Relaxed structures from a DFT study of Cl substituting for Ni at the coincidence interface of Si-terminated NiSi2(111) with Ti-terminated TiN(111)

They can include metastable forms and reference structures, such as a clean host or a free molecule. Learned potentials proposed many of the starting structures, and made any amorphous part.

A slab (ClN36Ni34Si70Ti48, net moment 7.3 μB), relaxed in r2SCAN with the first 45 atoms held:
189
Lattice="9.52 3.2978 0 -7.616 6.5957 0 0 0 36.29" pbc="T T F"
N 3.157 1.159 12.534
N 0.295 1.735 12.628
N 5.086 3.35 12.628
N -3.527 4.989 12.628
N -2.555 2.259 12.672
N 7.907 2.807 12.701
N 2.234 3.922 12.666
N -0.645 4.449 12.701
N -6.39 5.574 12.666
N 4.113 6.116 12.701
N 1.253 6.656 12.745
N -1.605 7.173 12.666
Ti 4.711 1.685 13.67
Ti 1.925 2.243 13.67
Ti -4.781 6.147 13.67
Ti -0.062 0.108 13.814
Ti 3.856 4.473 13.814
Ti -1.939 5.492 13.814
Ti -0.971 2.774 13.925
Ti -3.793 3.373 13.925
Ti 6.619 3.927 13.925
Ti 0.979 4.978 13.91
Ti 2.844 7.257 13.91
Ti -0.063 7.733 13.91
Si 1.121 2.339 15.942
Si 5.196 2.333 15.942
Si -4.462 5.402 15.942
Si 2.997 5.608 15.928
Si -0.526 5.669 15.928
Si 1.288 8.69 15.928
Si -2.555 2.259 15.977
Ni 3.157 1.159 16.403
Ni -0.691 1.114 16.601
Ni -2.496 4.445 16.601
Ni 5.042 4.515 16.601
Ni 1.219 4.474 16.86
Ni 3.159 7.717 16.86
Ni -0.619 7.776 16.86
Si -0.662 3.339 17.449
Si 3.169 3.348 17.356
Si 6.954 3.377 17.449
Si -6.36 6.671 17.356
Si -2.569 6.651 17.356
Si 5.083 6.656 17.449
Si 1.253 6.656 17.575
Ti -0.021 0.061 6.503
Ti 4.747 1.713 6.499
Ti 1.883 2.263 6.5
Ti -0.972 2.81 6.503
Ti -3.823 3.357 6.503
Ti 6.648 3.912 6.503
Ti 3.792 4.462 6.503
Ti 0.933 5.01 6.505
Ti -1.918 5.555 6.503
Ti -4.777 6.103 6.5
Ti 2.839 7.205 6.506
Ti -0.014 7.757 6.506
N 1.566 0.61 7.652
N -1.29 1.158 7.663
N 6.33 2.257 7.66
N 3.475 2.813 7.652
N 0.62 3.359 7.66
N -2.235 3.906 7.663
N -5.096 4.459 7.659
N 5.378 5.011 7.663
N 2.523 5.562 7.662
N -0.33 6.104 7.663
N -3.187 6.653 7.652
N 1.566 8.303 7.662
Ti 3.157 1.16 8.859
Ti 0.298 1.713 8.882
Ti -2.555 2.259 8.896
Ti 7.915 2.806 8.893
Ti 5.065 3.359 8.881
Ti 2.208 3.915 8.882
Ti -0.648 4.457 8.893
Ti -3.509 5.003 8.881
Ti -6.371 5.557 8.882
Ti 4.107 6.11 8.893
Ti 1.253 6.656 8.902
Ti -1.599 7.2 8.882
N 4.754 1.711 10.138
N 1.881 2.267 10.137
N -4.78 6.097 10.137
N -0.037 0.053 10.159
N -0.97 2.806 10.169
N -3.822 3.358 10.169
N 6.646 3.91 10.169
N 3.795 4.479 10.159
N 0.943 5.013 10.172
N -1.904 5.543 10.159
N 2.83 7.209 10.172
N -0.015 7.746 10.172
Ti 1.559 0.603 11.381
Ti 6.358 2.259 11.441
Ti 3.474 2.821 11.381
Ti 0.604 3.381 11.44
Ti -5.107 4.433 11.44
Ti -3.178 6.649 11.381
Ti -1.287 1.156 11.452
Ti -2.234 3.908 11.452
Ti 5.375 5.01 11.452
Ti 2.515 5.564 11.475
Ti -0.324 6.109 11.475
Ti 1.567 8.294 11.475
Si 3.159 1.16 18.837
Si -0.654 1.151 18.947
Si -2.545 4.456 18.946
Si 5.058 4.463 18.946
Si 1.254 4.465 19.095
Si 3.152 7.748 19.094
Si -0.642 7.75 19.095
Ni 3.189 3.334 19.744
Ni -2.59 6.639 19.741
Ni -6.356 6.692 19.738
Ni -0.671 3.333 19.787
Ni 6.955 3.385 19.79
Ni 5.094 6.646 19.79
Ni 1.254 6.654 19.905
Si 1.267 2.265 20.543
Si -4.473 5.559 20.544
Si 5.063 2.24 20.55
Si -2.552 2.256 20.593
Si -0.675 5.543 20.56
Si 3.18 5.54 20.567
Si 1.258 8.88 20.559
Si -0.654 3.344 22.116
Si 3.174 3.348 22.092
Si 6.957 3.366 22.121
Si -2.573 6.645 22.088
Si 5.083 6.65 22.12
Si -6.356 6.674 22.083
Si 1.256 6.655 22.18
Ni 5.061 2.237 22.896
Ni -2.545 2.253 22.928
Ni 1.264 2.268 22.88
Ni -0.671 5.546 22.888
Ni -4.474 5.553 22.884
Ni 3.177 5.551 22.903
Ni 1.257 8.877 22.886
Si -0.634 1.165 23.687
Si 3.146 1.15 23.683
Si 5.068 4.443 23.677
Si -2.569 4.455 23.673
Si 1.253 4.458 23.667
Si -0.646 7.752 23.667
Si 3.15 7.763 23.683
Si 5.047 2.245 25.235
Si -2.547 2.251 25.244
Si 1.253 2.255 25.218
Si -4.465 5.556 25.222
Si -0.656 5.551 25.226
Si 3.162 5.564 25.242
Si 1.255 8.862 25.223
Ni 3.13 1.143 26.025
Ni -0.635 1.153 26.013
Ni 5.062 4.448 25.989
Ni -2.554 4.452 25.982
Ni 1.252 4.458 25.984
Ni -0.654 7.755 25.983
Ni 3.151 7.778 26.025
Si -0.654 3.354 26.77
Si 3.155 3.354 26.771
Si 6.971 3.361 26.771
Si 1.248 6.649 26.772
Si -2.559 6.652 26.762
Si 5.056 6.653 26.76
Si -6.38 6.662 26.924
Si 5.073 4.442 28.35
Si -0.526 1.092 28.415
Si 3.051 1.084 28.434
Si -2.532 4.43 28.361
Si 1.274 4.431 28.37
Si -0.628 7.758 28.364
Si 3.149 7.872 28.433
Ni -0.631 3.335 29.045
Ni 3.179 3.317 29.046
Ni 6.998 3.37 29.046
Ni -2.546 6.639 29.021
Ni 1.266 6.646 29.047
Ni 5.047 6.653 29.02
Si -4.472 5.56 29.744
Si 1.252 2.213 29.808
Si 5.099 2.243 29.754
Si -2.573 2.275 29.766
Si -0.65 5.546 29.782
Si 3.167 5.525 29.757
Si 1.293 8.87 29.796
Cl -4.829 5.773 31.771
